Relaxed point defects in Ti4MoC5 (R-3m)

Each is one defect in a periodic cell, named by the atoms that it adds and removes. Nearby atoms may have rearranged, and its site needn't be the most stable one. Unless it was free, the lattice is the bulk crystal's, which may come from another functional.

Yb in place of one Ti atom (C45Mo9Ti35Yb), relaxed in r2SCAN:
90
Lattice="4.5838 7.9393 0 -9.1676 0 0 -13.7513 -9.7036 12.5527" pbc="T T T"
C -7.582 0.853 1.211
C -1.579 0.853 1.21
C 0.003 3.594 1.211
C -4.581 0.883 1.259
C -6.105 3.533 1.265
C -3.057 3.533 1.265
C -4.581 6.172 1.264
C -1.524 6.177 1.26
C 1.53 6.177 1.26
Ti -10.698 -0.9 2.542
Ti -7.632 -0.901 2.542
Ti -4.581 -0.881 2.534
Yb -9.165 1.766 2.501
Ti -6.089 1.771 2.542
Ti -3.072 1.771 2.542
Ti -7.622 4.427 2.542
Ti -4.581 4.412 2.53
Ti -1.54 4.427 2.542
C -10.692 -2.645 3.772
C -7.638 -2.645 3.772
C -4.581 -2.638 3.769
C -9.165 -0.075 3.817
C -6.103 -0.002 3.77
C -3.059 -0.002 3.77
C -4.581 2.649 3.773
C -7.57 2.686 3.817
C -1.592 2.687 3.817
Ti -12.222 -1.761 5.038
Ti -9.165 -1.772 5.045
Ti -6.107 -1.761 5.038
Ti -10.7 0.879 5.048
Ti -7.63 0.88 5.048
Ti -4.581 0.881 5.038
Ti -9.164 3.539 5.047
Ti -6.1 3.535 5.044
Ti -3.061 3.535 5.044
C -15.276 -3.522 6.289
C -12.221 -3.522 6.289
C -9.165 -3.527 6.301
C -13.749 -0.881 6.28
C -10.697 -0.883 6.289
C -7.633 -0.883 6.289
C -12.224 1.763 6.289
C -9.165 1.766 6.287
C -6.105 1.763 6.289
Ti -15.276 -5.292 7.525
Ti -12.22 -5.292 7.525
Ti -9.165 -5.293 7.525
Ti -13.749 -2.646 7.522
Ti -10.694 -2.645 7.525
Ti -7.636 -2.645 7.525
Ti -12.22 0.002 7.523
Ti -9.165 0.002 7.527
Ti -6.109 0.002 7.523
C -16.806 -4.411 8.792
C -13.749 -4.411 8.788
C -10.692 -4.411 8.792
C -15.277 -1.762 8.791
C -12.221 -1.761 8.791
C -9.165 -1.761 8.793
C -13.749 0.884 8.792
C -10.692 0.883 8.79
C -7.637 0.883 8.79
Ti -16.807 -6.172 10.018
Ti -13.749 -6.173 10.017
Ti -10.69 -6.172 10.018
Ti -15.277 -3.527 10.016
Ti -12.22 -3.527 10.017
Ti -9.165 -3.53 10.019
Ti -13.749 -0.88 10.015
Ti -10.694 -0.881 10.016
Ti -7.636 -0.881 10.016
C -19.858 -7.938 11.281
C -16.807 -7.938 11.281
C -13.749 -7.938 11.289
C -18.333 -5.292 11.282
C -15.277 -5.289 11.28
C -12.22 -5.289 11.28
C -16.803 -2.647 11.281
C -13.748 -2.645 11.264
C -10.694 -2.647 11.281
Mo -15.295 -7.046 12.53
Mo -12.202 -7.045 12.53
Mo -19.858 -4.412 12.549
Mo -16.807 -4.412 12.549
Mo -13.749 -4.406 12.536
Mo -15.274 -1.765 12.537
Mo -12.224 -1.765 12.537
Mo -9.165 -1.783 12.529
Mo -18.333 -7.051 12.55

Yb in place of one Mo atom (C45Mo8Ti36Yb), relaxed in r2SCAN:
90
Lattice="4.5838 7.9393 0 -9.1676 0 0 -13.7513 -9.7036 12.5527" pbc="T T T"
Mo -6.098 0 0
Mo -3.069 0 0
Yb 0 0 0
Mo -4.584 2.648 0.011
Mo -7.63 2.661 0.002
Mo -1.537 2.661 0.002
C -7.591 0.91 1.295
C -4.584 0.89 1.275
C -1.577 0.91 1.295
C -6.105 3.525 1.276
C -3.063 3.525 1.276
C 0 3.536 1.263
C -4.584 6.12 1.294
C -1.521 6.171 1.262
C 1.521 6.171 1.262
Ti -10.701 -0.885 2.539
Ti -7.635 -0.885 2.539
Ti -4.584 -0.879 2.533
Ti -9.168 1.771 2.538
Ti -6.099 1.772 2.543
Ti -3.069 1.772 2.543
Ti -7.637 4.41 2.532
Ti -4.584 4.396 2.542
Ti -1.53 4.41 2.532
C -10.698 -2.648 3.769
C -7.637 -2.648 3.769
C -4.584 -2.646 3.763
C -9.168 -0.001 3.775
C -6.108 -0.001 3.769
C -3.06 -0.001 3.769
C -4.584 2.647 3.788
C -7.639 2.651 3.769
C -1.529 2.651 3.769
Ti -12.223 -1.765 5.03
Ti -9.168 -1.763 5.031
Ti -6.112 -1.765 5.03
Ti -10.694 0.882 5.033
Ti -7.641 0.882 5.033
Ti -4.584 0.881 5.038
Ti -9.168 3.529 5.027
Ti -6.113 3.53 5.036
Ti -3.055 3.53 5.036
C -12.223 -3.527 6.274
C -9.168 -3.527 6.28
C -6.112 -3.527 6.274
C -10.696 -0.882 6.276
C -7.639 -0.882 6.276
C -4.584 -0.882 6.276
C -12.223 1.762 6.279
C -9.168 1.763 6.272
C -6.112 1.762 6.279
Ti -15.28 -5.294 7.516
Ti -12.223 -5.294 7.516
Ti -9.168 -5.293 7.526
Ti -13.751 -2.645 7.515
Ti -10.694 -2.646 7.52
Ti -7.641 -2.646 7.52
Ti -12.223 0 7.523
Ti -9.168 -0.001 7.522
Ti -6.112 0 7.523
C -16.807 -4.415 8.784
C -13.751 -4.411 8.764
C -10.696 -4.415 8.784
C -15.275 -1.763 8.784
C -12.227 -1.763 8.784
C -9.168 -1.764 8.778
C -13.751 0.882 8.79
C -10.698 0.884 8.784
C -7.637 0.884 8.784
Ti -16.805 -6.174 10.02
Ti -13.751 -6.16 10.011
Ti -10.698 -6.174 10.02
Ti -15.266 -3.536 10.01
Ti -12.236 -3.536 10.01
Ti -9.168 -3.535 10.015
Ti -13.751 -0.885 10.02
Ti -10.701 -0.88 10.014
Ti -7.635 -0.88 10.014
C -19.856 -7.935 11.291
C -16.814 -7.935 11.291
C -13.751 -7.884 11.258
C -18.335 -5.3 11.29
C -15.272 -5.289 11.277
C -12.231 -5.289 11.277
C -16.758 -2.674 11.258
C -13.751 -2.654 11.278
C -10.745 -2.674 11.258
Mo -13.751 -4.412 12.542
Mo -16.798 -4.425 12.551
Mo -10.705 -4.425 12.551

Yb in place of one C atom (C44Mo9Ti36Yb), relaxed in r2SCAN:
90
Lattice="4.5838 7.9393 0 -9.1676 0 0 -13.7513 -9.7036 12.5527" pbc="T T T"
Mo -6.193 0.021 0.002
Mo -2.974 0.021 0.002
Mo -4.584 7.765 0.099
Mo -7.457 2.647 0.239
Mo -1.711 2.647 0.239
C -7.633 0.851 1.327
C -4.584 0.854 1.268
C -1.535 0.851 1.327
C -6.081 3.523 1.319
C -3.086 3.523 1.319
C 0 3.497 1.324
C -4.584 6.144 1.276
C -1.527 6.148 1.265
C 1.527 6.148 1.265
Ti -4.584 -0.901 2.481
Ti -9.168 1.748 2.537
Ti -4.584 4.409 2.539
Ti -10.707 -0.886 2.576
Ti -7.629 -0.886 2.576
Ti -6.1 1.727 2.615
Ti -3.067 1.727 2.615
Ti -7.651 4.409 2.59
Ti -1.516 4.409 2.59
C -4.584 -2.653 3.767
C -10.697 -2.649 3.773
C -7.638 -2.649 3.773
C -9.168 -0.019 3.794
C -6.116 -0.007 3.772
C -3.052 -0.007 3.772
C -7.631 2.642 3.794
C -4.584 2.64 3.785
C -1.537 2.642 3.794
Ti -12.219 -1.754 5.027
Ti -9.168 -1.754 5.044
Ti -6.116 -1.754 5.027
Ti -4.584 0.882 5.043
Ti -9.168 3.525 5.029
Ti -6.105 3.532 5.035
Ti -3.063 3.532 5.035
Ti -10.688 0.881 5.052
Ti -7.648 0.881 5.052
C -12.209 -3.515 6.259
C -9.168 -3.518 6.283
C -6.126 -3.515 6.259
C -10.696 -0.879 6.279
C -7.639 -0.879 6.279
C -4.584 -0.841 6.253
C -12.224 1.767 6.283
C -9.168 1.776 6.26
C -6.111 1.767 6.283
Ti -15.323 -5.252 7.446
Ti -12.18 -5.252 7.446
Ti -13.751 -2.588 7.444
Ti -10.684 -2.654 7.485
Ti -7.651 -2.654 7.485
Ti -12.233 0.018 7.5
Ti -6.102 0.018 7.5
Ti -9.168 -5.294 7.551
Ti -9.168 0.01 7.563
C -13.751 -4.206 8.631
C -16.814 -4.414 8.785
C -10.689 -4.414 8.785
C -15.239 -1.779 8.755
C -12.263 -1.779 8.755
C -9.168 -1.745 8.824
C -13.751 0.886 8.794
C -10.665 0.893 8.809
C -7.671 0.893 8.809
Ti -13.751 -5.705 9.671
Ti -10.901 -1.067 9.91
Ti -7.434 -1.067 9.91
Ti -16.779 -6.192 10.04
Ti -10.724 -6.192 10.04
Ti -15.303 -3.502 10.018
Ti -12.199 -3.502 10.018
Ti -9.168 -3.544 10.043
Ti -13.751 -0.856 10.047
Yb -13.751 -7.508 10.852
C -19.898 -7.96 11.287
C -16.772 -7.96 11.287
C -15.228 -5.378 11.256
C -12.274 -5.378 11.256
C -18.335 -5.317 11.326
C -16.807 -2.676 11.284
C -10.695 -2.676 11.284
C -13.751 -2.674 11.355
Mo -18.335 -7.167 12.543
Mo -13.751 -4.565 12.524
Mo -16.712 -4.393 12.54
Mo -10.791 -4.393 12.54
